Relaxed structures from a DFT study of these cases:
- an O vacancy with added 2 H near the interface of amorphous HfO2 on amorphous InGaZn4O7
- an O vacancy near the interface of amorphous HfO2 on amorphous InGaZn4O7

They can include metastable forms and reference structures, such as a clean host or a free molecule. Learned potentials proposed many of the starting structures, and made any amorphous part.

A periodic cell (Ga11H2Hf40In11O156Zn44, charge +2), relaxed in r2SCAN:
264
Lattice="11 0 0 0 11 0 0 0 26.5684" pbc="T T T"
O 4.431 8.645 0.043
O 2.985 6.486 0.599
O 10.964 7.161 0.577
In 1.455 2.621 0.828
O 6.777 9.008 0.902
O 9.71 9.53 0.928
Zn 0.094 10.875 1.016
Zn 7.305 7.142 1.101
O 1.891 10.044 1.127
O 6.148 5.582 1.307
Zn 2.869 8.415 1.313
O 5.184 0.021 1.488
Zn 5.856 1.854 1.471
O 1.307 4.569 1.472
In 7.967 10.557 1.597
Zn 4.372 5.973 1.944
Zn 3.306 0.118 2.016
O 10.804 1.643 1.987
Zn 10.121 7.932 2.205
O 7.731 1.492 2.287
O 2.571 1.881 2.445
Zn 5.515 9.21 2.461
O 5.287 3.311 2.589
Ga 9.235 2.404 2.747
O 8.82 4.162 2.657
Zn 6.848 4.39 2.705
O 8.362 7.275 2.789
O 4.223 7.844 2.757
Zn 1.407 5.221 3.248
O 3.388 5.483 3.63
O 7 9.994 3.591
Zn 0.908 1.855 3.678
O 0.014 6.504 3.677
In 3.644 3.232 3.764
O 3.904 10.562 3.887
O 10.185 9.171 3.958
In 8.953 5.711 4.125
Zn 5.678 0.222 4.399
O 1.63 3.538 4.432
Ga 3.649 7.173 4.449
Zn 8.107 8.647 4.406
O 9.856 1.879 4.481
O 2.114 8.327 4.48
O 6.994 4.88 4.635
Zn 10.01 10.95 4.703
Ga 0.336 7.936 4.801
O 1.191 0.316 5.02
O 4.923 2.049 5.049
Ga 2.639 10.037 5.05
Zn 6.254 3.365 5.478
O 8.161 7.198 5.681
O 4.961 7.426 5.697
Zn 0.883 4.631 5.932
O 9.903 4.918 5.861
Zn 9.416 3.026 6.081
Zn 6.412 6.147 6.094
O 8.834 10.491 6.178
O 5.895 10.835 6.394
O 2.138 5.978 6.459
Ga 1.112 1.327 6.592
O 10.981 7.912 6.597
Zn 4.593 1.315 6.817
O 7.638 2.419 6.771
Zn 5.211 9.002 6.809
O 3.156 9.515 6.755
O 0.294 2.909 6.913
O 5.267 4.512 6.893
Ga 7.548 0.508 6.987
In 9.348 6.524 7.316
Zn 10.067 9.528 7.335
O 2.76 1.176 7.402
Zn 3.592 5.222 7.465
O 0.248 0.106 7.711
Zn 1.799 7.505 7.664
O 7.535 5.513 8.029
Ga 2.501 10.416 8.3
In 6.512 3.645 8.429
O 6.265 8.289 8.425
O 5.135 2.041 8.569
Zn 0.582 3.819 8.677
O 10.592 5.493 8.686
O 9.289 8.362 8.749
O 7.513 0.262 8.804
O 3.433 6.812 8.882
O 2.527 4.034 8.96
O 1.482 8.964 8.955
Zn 3.229 2.237 9.288
O 4.149 10.215 9.28
Ga 0.165 0.831 9.421
Zn 4.499 8.32 9.448
Zn 5.565 0.54 9.727
In 6.651 6.485 9.658
O 10.632 2.516 9.78
In 7.613 9.368 9.815
O 1.963 0.667 9.86
O 5.294 4.902 10.089
In 10.793 8.826 10.278
O 9.905 10.868 10.313
In 3.192 5.433 10.445
Ga 10.208 5.797 10.424
Zn 8.226 1.296 10.461
O 7.31 3.057 10.462
O 8.367 6.081 10.895
O 0.486 6.96 11.019
O 5.854 8.074 10.971
O 4.086 2.008 11.176
O 6.773 10.994 11.192
Zn 5.483 3.377 11.326
In 3.018 10.349 11.275
O 8.836 8.852 11.511
Zn 8.366 4.208 11.633
Zn 10.754 2.54 11.722
O 10.367 4.453 11.694
O 1.046 9.578 11.921
O 2.241 4.479 12.12
Zn 1.94 7.829 12.114
O 3.632 6.724 12.189
Zn 2.615 2.548 12.272
Zn 9.486 10.568 12.258
O 9.11 1.555 12.408
Zn 8.315 7.325 12.545
H 4.394 0.853 12.58
Ga 5.097 7.75 12.651
O 0.988 1.712 12.963
Zn 0.525 5.368 13.028
Zn 6.476 10.696 13.022
H 6.712 2.101 13.063
O 5.209 3.919 13.243
O 6.576 6.932 13.438
O 4.7 0.557 13.466
O 8.268 4.137 13.577
Zn 3.485 5.027 13.567
Zn 1.013 10.756 13.656
O 1.353 7.044 13.774
O 9.561 6.66 13.892
O 6.857 1.786 13.97
Zn 6.553 5.035 14.033
O 10.162 9.958 13.966
Ga 8.684 2.395 14.057
O 3.02 2.781 14.298
Zn 10.754 8.103 14.334
O 7.223 9.574 14.313
O 4.608 8.332 14.45
O 10.956 4.213 14.597
O 2.254 9.649 14.728
Hf 4.881 2.36 14.832
Zn 4.101 10.254 14.946
Hf 1.087 2.559 15.005
Hf 9.338 5.247 15.343
Hf 2.578 7.662 15.333
O 9.734 1.69 15.358
O 3.161 5.701 15.372
Hf 6.602 7.848 15.519
Hf 8.823 10.252 15.496
O 1.154 0.717 15.574
O 7.332 5.893 15.653
O 4.785 0.764 16.094
O 5.142 3.836 16.099
O 8.23 3.723 16.218
O 0.739 7.907 16.16
O 8.521 8.33 16.152
O 7.617 0.596 16.43
O 1.897 3.29 16.726
O 10.345 9.944 16.723
O 5.409 6.676 16.936
O 5.924 9.197 16.924
Hf 1.417 10.235 16.914
O 3.067 8.854 17.01
O 9.861 6.001 17.103
Hf 3.39 4.698 17.181
Hf 8.813 2.099 17.351
Hf 6.69 4.783 17.43
Hf 10.252 7.96 17.572
Hf 5.948 0.149 17.686
O 2.043 0.687 18.093
O 10.313 3.511 18.117
Hf 4.54 7.992 18.158
O 10.295 1.014 18.307
O 2.995 6.351 18.268
O 7.351 3.034 18.417
Hf 0.998 2.303 18.512
O 4.94 4.395 18.508
O 7.752 5.93 18.746
O 0.597 9.267 18.673
O 7.645 0.482 18.907
O 8.867 8.726 18.922
O 4.817 9.956 18.942
O 2.387 3.891 19.115
O 5.171 1.567 19.176
Hf 9.636 5.143 19.206
O 0.222 6.722 19.193
Hf 9.422 10.663 19.625
O 5.677 7.484 19.804
Hf 4.255 3.302 20.088
Hf 1.846 5.711 20.099
Hf 7.726 7.726 20.276
Hf 7.293 2.111 20.4
O 0.75 2.045 20.501
O 8.727 3.734 20.476
Hf 1.208 8.915 20.501
Hf 4.451 0.058 20.555
O 2.783 7.59 20.637
O 0.035 4.695 20.739
O 2.497 10.416 20.661
O 9.075 1.225 20.843
O 9.04 6.454 20.947
O 5.94 3.525 21.103
O 10.937 10.43 21.062
O 3.445 1.753 21.206
O 3.539 4.966 21.204
O 8.401 9.592 21.261
O 6.263 0.568 21.385
Hf 10.157 2.817 21.569
Hf 4.752 7.448 21.673
Hf 1.676 0.837 21.93
O 4.803 9.509 21.855
O 0.02 8.012 22.055
O 6.789 8.024 22.133
O 1.433 5.949 22.323
Hf 10.22 5.965 22.524
O 5.767 5.947 22.61
O 7.797 2.563 22.66
Hf 6.697 10.074 22.68
O 1.691 3.146 22.858
Hf 10.004 9.921 22.905
O 10.872 1.194 22.952
Hf 6.552 4.136 23.01
Hf 2.894 4.602 23.131
O 1.575 9.755 23.054
O 10.326 4.003 23.222
O 3.632 7.437 23.365
O 8.298 5.531 23.455
Hf 1.592 7.719 23.485
O 8.361 10.935 23.541
O 4.626 3.525 23.621
O 8.925 8.297 23.767
O 2.412 0.983 23.858
Hf 7.165 7.141 24.096
O 5.766 0.651 24.211
Hf 0.53 2.486 24.522
O 10.98 6.759 24.499
O 6.155 8.958 24.463
Hf 7.771 1.538 24.639
O 2.464 5.734 24.779
O 10.78 9.775 24.838
Hf 4.102 1.922 24.869
Zn 9.159 4.179 24.929
O 7.212 3.615 24.984
O 9.559 2.142 25.11
Hf 1.88 10.444 25.145
O 5.659 6.135 25.216
O 2.131 8.399 25.319
Hf 3.963 7.16 25.43
O 2.418 3.007 25.529
Hf 9.874 8.157 25.683
O 3.728 0.086 25.793
O 0.009 4.148 25.758
O 8.203 7.077 25.92
Hf 5.616 10.224 26.028
O 0.832 0.982 26.062
O 7.345 0.392 26.281
Zn 5.945 4.433 26.274
O 5.133 2.648 26.391
Hf 1.114 5.717 26.381

A periodic cell (Ga11H2Hf40In11O156Zn44, charge +2), relaxed in r2SCAN:
264
Lattice="11 0 0 0 11 0 0 0 26.5684" pbc="T T T"
O 4.379 8.582 0.161
O 10.907 7.135 0.559
O 2.935 6.46 0.666
O 9.71 9.519 0.835
In 1.542 2.467 0.876
O 6.745 8.968 0.946
Zn 0.199 10.763 1.045
Zn 7.331 7.107 1.129
O 6.167 5.543 1.302
Zn 5.874 1.781 1.48
O 1.316 4.436 1.491
Zn 2.861 8.347 1.512
O 1.847 9.927 1.595
In 7.981 10.5 1.602
O 5.15 10.966 1.56
O 10.893 1.553 1.998
Zn 4.422 5.981 1.994
Zn 10.15 7.941 2.204
O 7.808 1.439 2.277
Zn 3.32 10.998 2.263
O 2.656 1.817 2.508
O 5.386 3.252 2.587
O 8.915 4.103 2.635
Zn 5.552 9.098 2.587
Zn 6.94 4.342 2.681
Ga 9.323 2.339 2.751
O 8.419 7.232 2.769
O 4.237 7.762 2.893
Zn 1.465 5.128 3.253
O 3.449 5.377 3.612
O 0.121 6.483 3.63
O 7.065 9.94 3.598
Zn 0.989 1.784 3.739
In 3.747 3.186 3.785
O 10.257 9.143 3.915
In 9.059 5.68 4.099
O 4.014 10.507 4.082
Zn 5.806 0.21 4.417
O 1.721 3.478 4.442
O 9.959 1.829 4.492
Zn 8.224 8.701 4.539
O 7.12 4.813 4.611
Ga 3.604 6.985 4.633
O 2.201 8.317 4.605
Ga 0.412 7.922 4.758
Zn 10.142 10.901 4.762
O 1.268 0.234 5.106
O 5.042 2.011 5.051
Ga 2.751 9.981 5.252
Zn 6.405 3.295 5.464
O 8.292 7.14 5.658
O 5.068 7.31 5.698
O 10.065 4.894 5.829
Zn 1.055 4.628 5.927
Zn 9.573 3.003 6.105
Zn 6.548 6.076 6.067
O 8.87 10.293 6.114
O 2.398 6.037 6.233
O 6.013 10.793 6.402
O 0.097 7.869 6.564
Ga 1.184 1.268 6.674
Zn 5.373 8.933 6.693
Zn 4.679 1.247 6.799
O 7.78 2.333 6.757
O 0.476 2.93 6.915
O 5.363 4.417 6.866
Ga 7.692 0.415 6.988
O 3.307 9.389 6.959
In 9.5 6.493 7.293
O 2.86 0.997 7.38
Zn 3.717 5.219 7.426
Zn 10.228 9.488 7.388
Zn 2.014 7.649 7.516
O 10.978 0.291 7.678
O 7.678 5.401 7.903
O 6.38 8.27 8.277
In 6.593 3.541 8.392
O 5.205 1.927 8.565
Ga 2.66 10.417 8.598
Zn 0.646 3.777 8.711
O 10.713 5.479 8.698
O 7.645 0.197 8.813
O 2.617 4.041 8.85
O 3.471 6.829 8.802
O 9.392 8.312 8.763
O 1.382 9.073 8.793
Zn 3.297 2.238 9.273
Zn 4.657 8.274 9.306
Ga 0.194 0.874 9.422
In 6.802 6.393 9.482
O 4.166 10.116 9.728
Zn 5.638 0.479 9.762
O 1.987 0.795 9.8
O 10.604 2.544 9.812
In 7.711 9.29 9.796
O 5.381 4.877 9.966
In 10.938 8.876 10.315
O 7.372 3.035 10.407
In 3.284 5.399 10.354
Ga 10.293 5.783 10.428
O 10.072 10.849 10.425
Zn 8.238 1.256 10.481
O 8.443 6.027 10.836
O 6.121 7.909 10.754
O 4.121 2.201 11.138
O 0.5 6.998 11.06
O 6.833 10.915 11.21
Zn 5.607 3.43 11.32
O 8.959 8.826 11.514
Zn 8.439 4.159 11.591
O 10.417 4.437 11.713
Zn 10.725 2.492 11.758
O 1.522 9.549 11.834
O 2.205 4.485 12.005
In 3.626 9.926 12.037
O 3.726 6.675 12.079
Zn 2.556 2.544 12.203
Zn 1.97 7.655 12.194
H 4.436 1.262 12.27
Zn 9.382 10.561 12.291
O 9.069 1.526 12.415
Zn 8.335 7.287 12.444
Ga 5.186 7.879 12.374
O 0.985 1.619 12.967
O 4.447 0.643 13.095
Zn 0.549 5.319 13.066
Zn 6.426 10.974 13.109
O 5.197 4.053 13.176
Zn 3.47 5.065 13.401
O 6.573 7.109 13.378
O 8.259 4.117 13.533
Zn 1.102 10.606 13.559
O 9.531 6.599 13.841
Zn 6.588 5.154 13.861
O 1.27 7.027 13.882
O 6.7 1.764 13.985
Ga 8.451 2.327 14.031
O 10.25 9.962 13.962
O 2.967 2.782 14.251
O 2.64 9.47 14.273
O 7.24 9.695 14.315
Zn 10.635 8.072 14.363
O 10.983 4.124 14.604
Hf 4.931 2.468 14.682
O 4.556 7.759 14.922
Hf 1.084 2.449 14.957
H 4.562 6.785 14.988
O 3.057 5.649 15.179
O 9.69 1.608 15.289
Hf 9.326 5.177 15.269
Hf 8.849 10.39 15.444
O 7.321 5.899 15.527
Hf 2.458 7.695 15.481
Hf 6.713 7.931 15.465
Zn 3.436 10.695 15.506
O 1.378 0.515 15.566
O 5.073 3.95 16.016
O 4.701 0.985 16.095
O 8.608 8.368 16.051
O 8.19 3.697 16.156
O 0.617 8.223 16.202
O 7.576 0.675 16.392
O 1.817 3.299 16.702
O 5.879 9.365 16.798
Hf 3.298 4.762 16.983
O 9.772 6.043 17.014
O 2.915 9.341 16.974
O 10.085 10.091 16.97
O 5.774 6.845 17.086
Hf 8.767 2.135 17.343
Hf 6.636 4.891 17.338
Hf 1.14 10.457 17.315
O 3.058 6.771 17.437
Hf 5.926 0.286 17.602
Hf 10.128 7.966 17.576
Hf 4.586 8.183 17.973
O 10.198 3.599 18.132
O 2.019 0.926 18.256
O 10.381 1.101 18.3
O 7.288 3.1 18.363
O 4.811 4.585 18.402
Hf 0.925 2.545 18.563
O 7.652 0.555 18.831
O 7.683 5.962 18.768
O 8.702 8.721 18.876
O 0.38 9.307 18.909
O 4.814 10.092 18.89
O 2.256 4.199 19.073
O 0.122 6.632 19.141
O 5.179 1.692 19.154
Hf 9.493 5.186 19.241
Hf 9.399 10.641 19.57
O 5.502 7.594 19.749
Hf 4.219 3.494 20.021
Hf 7.198 2.135 20.316
Hf 1.571 5.724 20.327
Hf 7.585 7.767 20.258
Hf 4.366 0.192 20.479
O 0.589 2.282 20.549
O 8.575 3.765 20.478
O 2.63 7.553 20.578
O 2.413 10.609 20.629
Hf 1.216 9.041 20.73
O 8.981 1.236 20.784
O 10.804 4.783 20.886
O 3.337 1.948 21.035
O 8.885 6.521 20.991
O 5.873 3.574 21.085
O 10.842 10.528 21.135
O 3.446 5.025 21.239
O 8.343 9.595 21.203
O 6.155 0.629 21.373
Hf 4.625 7.476 21.64
Hf 9.909 2.842 21.671
O 4.639 9.571 21.795
Hf 1.597 1.079 21.853
O 10.944 7.986 22.069
O 6.63 8.112 22.131
O 1.323 5.905 22.418
O 5.721 5.967 22.547
Hf 10.032 6.012 22.609
O 7.794 2.592 22.665
Hf 6.457 10.148 22.722
Hf 9.795 9.885 22.837
O 1.697 9.591 22.901
O 10.838 1.27 22.997
O 1.683 3.171 22.952
Hf 6.498 4.152 23
Hf 2.888 4.644 23.195
O 10.219 4.023 23.313
O 3.527 7.283 23.349
O 8.163 5.521 23.475
O 8.219 10.911 23.543
Hf 1.48 7.658 23.558
O 2.543 0.918 23.668
O 4.59 3.526 23.651
O 8.827 8.222 23.71
Hf 7.02 7.16 24.072
O 5.688 0.64 24.18
O 10.868 6.722 24.532
O 5.985 8.947 24.494
Hf 0.428 2.525 24.589
Hf 7.69 1.518 24.695
O 10.794 9.641 24.652
Hf 4.065 1.885 24.868
O 2.366 5.709 24.87
Hf 1.864 10.441 24.891
O 7.153 3.594 24.993
Zn 9.064 4.168 25.011
O 9.479 2.087 25.172
O 5.554 6.097 25.191
O 2.151 8.452 25.306
Hf 3.873 7.151 25.494
O 2.354 2.921 25.551
Hf 9.801 8.136 25.673
O 3.634 0.031 25.784
O 10.9 4.134 25.82
O 8.114 7.087 25.883
O 0.834 0.858 25.983
Hf 5.51 10.166 26.144
O 7.25 0.356 26.301
Zn 5.884 4.402 26.293
O 5.113 2.582 26.391
Hf 1.055 5.643 26.487

A periodic cell (Ga11H2Hf40In11O156Zn44, charge +4), relaxed in HSE06:
264
Lattice="11 0 0 0 11 0 0 0 26.5684" pbc="T T T"
O 4.424 8.576 0.194
O 10.985 7.085 0.525
O 2.991 6.455 0.634
O 9.754 9.467 0.84
In 1.484 2.476 0.872
O 6.794 8.954 0.947
Zn 0.216 10.749 1.04
Zn 7.347 7.079 1.082
O 6.17 5.531 1.282
Zn 2.861 8.339 1.43
Zn 5.891 1.783 1.47
O 1.312 4.446 1.487
In 8.027 10.494 1.531
O 5.15 10.967 1.527
O 1.874 9.927 1.587
O 10.878 1.547 2.01
Zn 4.428 5.997 1.971
Zn 3.321 0.04 2.243
O 7.833 1.416 2.211
Zn 10.201 7.893 2.159
O 2.618 1.846 2.517
Zn 5.549 9.15 2.514
O 5.39 3.231 2.614
O 8.901 4.111 2.626
Ga 9.308 2.353 2.702
Zn 6.923 4.358 2.657
O 8.45 7.216 2.755
O 4.253 7.801 2.9
Zn 1.46 5.149 3.242
O 3.439 5.422 3.616
O 7.033 9.966 3.604
Zn 0.966 1.84 3.747
In 3.719 3.208 3.749
O 0.104 6.51 3.666
O 10.209 9.164 3.951
In 9.075 5.661 4.075
O 3.97 10.57 4.107
Zn 8.188 8.6 4.305
Zn 5.772 0.179 4.493
O 9.916 1.896 4.463
O 1.714 3.513 4.481
Ga 3.565 7.089 4.539
O 7.121 4.87 4.582
O 2.141 8.378 4.613
Zn 10.051 10.96 4.663
Ga 0.363 7.947 4.8
O 5.015 2.062 5.053
O 1.203 0.3 5.155
Ga 2.668 10.051 5.217
Zn 6.353 3.373 5.446
O 8.247 7.199 5.647
O 4.902 7.31 5.843
O 10.016 4.942 5.866
Zn 1.032 4.627 5.974
Zn 6.55 6.168 5.975
Zn 9.498 3.044 6.058
O 2.263 6.115 6.227
O 8.87 10.593 6.15
O 5.945 10.87 6.545
O 0.006 7.956 6.619
Ga 1.103 1.292 6.724
Zn 4.577 1.371 6.771
O 7.7 2.48 6.8
O 5.373 4.557 6.819
Zn 5.219 8.985 6.876
Ga 7.628 0.588 7.018
O 0.338 2.916 6.983
O 3.189 9.51 6.956
Zn 3.951 5.775 7.134
In 9.404 6.518 7.285
Zn 10.026 9.572 7.271
O 2.79 1.133 7.462
Zn 1.907 7.677 7.543
O 0.198 0.124 7.871
O 7.581 5.602 8.035
In 6.514 3.764 8.407
O 5.13 2.147 8.526
O 6.145 8.403 8.529
Ga 2.565 10.454 8.54
O 3.45 6.895 8.691
O 9.169 8.466 8.701
Zn 0.361 3.78 8.779
O 10.593 5.582 8.763
O 7.739 0.334 8.853
O 1.525 8.979 9.056
Zn 3.225 2.425 9.189
O 2.227 4.035 9.238
Zn 5.67 0.591 9.455
Ga 0.223 0.857 9.558
In 6.681 6.572 9.625
Zn 4.396 8.334 9.696
O 4.13 10.302 9.718
O 10.328 2.398 9.835
O 2.046 0.849 9.898
In 7.493 9.443 9.897
O 5.251 5.052 10.033
In 10.691 8.775 10.066
In 3.15 5.561 10.289
Zn 8.088 1.53 10.492
O 7.239 3.279 10.456
Ga 10.235 5.876 10.501
O 10.745 10.677 10.849
O 8.393 6.181 10.889
O 6.101 8.116 11.038
O 6.622 0.163 11.078
O 3.933 2.313 11.181
O 0.334 7.192 11.191
Zn 5.455 3.568 11.372
In 3.433 0.283 11.509
O 3.654 7.387 11.452
O 8.778 9.007 11.52
H 1.098 10.338 11.626
Zn 8.336 4.355 11.686
O 10.389 4.539 11.743
Zn 10.599 2.604 11.775
Zn 1.957 7.987 12.108
Zn 2.438 2.979 12.241
O 2.279 4.924 12.162
O 1.851 10.029 12.212
Zn 9.5 10.688 12.347
O 8.951 1.605 12.356
Zn 8.385 7.344 12.531
Ga 5.133 7.668 12.551
Zn 6.306 0.367 12.941
O 0.941 1.916 12.936
H 7.731 9.488 12.913
O 5.081 4.168 13.205
Zn 0.485 5.585 13.161
O 4.372 0.433 13.388
O 6.614 6.983 13.466
O 8.225 4.269 13.616
O 7.471 9.992 13.706
Zn 3.362 4.978 13.785
O 1.572 7.258 13.807
O 9.629 6.71 13.893
O 10.313 9.911 13.935
O 6.647 1.961 14.008
Ga 8.408 2.452 14.015
Zn 1.144 10.753 13.988
Zn 6.481 5.048 14.129
O 4.456 8.152 14.224
O 2.872 2.968 14.275
Zn 10.892 8.08 14.46
Hf 4.785 2.386 14.699
O 10.914 4.437 14.736
Hf 0.899 2.653 14.961
Zn 4.234 10.335 15.068
O 9.737 1.9 15.175
O 2.371 9.716 15.203
Hf 9.232 5.369 15.418
Hf 8.813 10.079 15.415
O 2.981 5.651 15.498
Hf 6.241 7.805 15.476
O 1.059 0.811 15.626
Hf 2.685 7.666 15.624
O 7.053 5.88 15.839
O 8.178 8.304 15.818
O 5.037 3.891 16.002
O 5.791 9.671 16.14
O 4.744 1.085 16.178
O 8.228 3.742 16.189
O 0.739 7.551 16.198
O 7.772 0.514 16.353
O 10.357 9.664 16.584
O 1.727 3.256 16.752
O 4.782 7.207 16.778
Hf 1.333 10.388 17.074
Hf 8.928 2.051 17.173
Hf 3.269 4.513 17.155
O 9.741 5.983 17.285
Hf 6.62 4.474 17.422
Hf 5.998 0.184 17.537
O 2.668 8.807 17.495
Hf 10.452 7.838 17.722
O 10.372 0.889 18.108
O 10.232 3.43 18.123
O 2.127 0.788 18.158
O 7.317 2.725 18.25
O 2.855 6.124 18.289
O 4.863 4.235 18.466
Hf 4.097 7.863 18.529
Hf 0.948 2.305 18.551
O 8.772 8.544 18.731
O 4.942 9.838 18.734
O 7.541 5.63 18.754
O 0.32 9.474 18.795
O 7.633 0.229 18.865
O 5.208 1.474 19.167
O 2.353 3.761 19.181
Hf 9.401 4.965 19.252
O 0.47 7.01 19.367
Hf 9.459 10.488 19.518
O 5.677 7.421 19.812
Hf 4.24 3.188 20.111
Hf 1.858 5.593 20.127
Hf 7.245 1.869 20.29
Hf 7.71 7.717 20.252
O 8.624 3.537 20.409
O 2.957 7.555 20.43
Hf 4.425 10.922 20.385
O 0.673 1.99 20.538
Hf 1.166 8.768 20.487
O 2.49 10.283 20.46
O 9.057 1.046 20.745
O 10.959 4.696 20.657
O 9.003 6.372 20.861
O 3.412 1.593 21.115
O 5.958 3.34 21.084
O 8.599 9.375 21.106
O 10.988 10.354 21.104
O 3.601 4.939 21.151
O 6.204 0.424 21.343
Hf 10.029 2.636 21.61
Hf 4.797 7.384 21.689
Hf 1.653 0.661 21.814
O 4.688 9.447 21.821
O 10.991 7.96 22.086
O 1.463 5.969 22.244
O 6.758 8.073 22.157
Hf 10.242 5.879 22.452
O 7.909 2.448 22.637
O 5.851 5.87 22.586
Hf 9.863 9.801 22.802
O 10.91 1.162 22.926
Hf 6.622 4.029 22.942
O 1.8 9.646 22.916
Hf 6.394 10.101 22.851
O 1.834 3.318 23.025
O 10.351 3.929 23.153
Hf 3.062 4.734 23.153
O 3.589 7.194 23.305
O 8.322 5.465 23.401
Hf 1.55 7.671 23.519
O 8.239 10.818 23.458
O 4.692 3.488 23.626
O 2.398 0.994 23.743
O 8.861 8.23 23.771
Hf 7.147 7.059 24.067
O 5.72 0.555 24.19
Hf 0.622 2.459 24.483
O 10.965 6.665 24.459
O 5.934 8.81 24.527
Hf 7.826 1.459 24.635
O 10.881 9.568 24.634
O 2.47 5.712 24.85
Hf 4.083 1.903 24.869
O 7.251 3.527 24.919
Zn 9.204 4.099 24.881
Hf 1.897 10.421 24.938
O 9.602 2.044 25.057
O 5.627 6.066 25.197
O 2.246 8.424 25.27
Hf 3.975 7.164 25.465
O 2.448 2.878 25.64
Hf 9.879 8.067 25.631
O 3.691 0.017 25.735
O 0.034 4.064 25.725
O 8.202 6.998 25.886
O 0.87 0.833 26.02
Hf 5.548 10.15 26.129
O 7.324 0.286 26.236
Zn 5.961 4.375 26.223
O 5.199 2.558 26.355
Hf 1.134 5.601 26.422
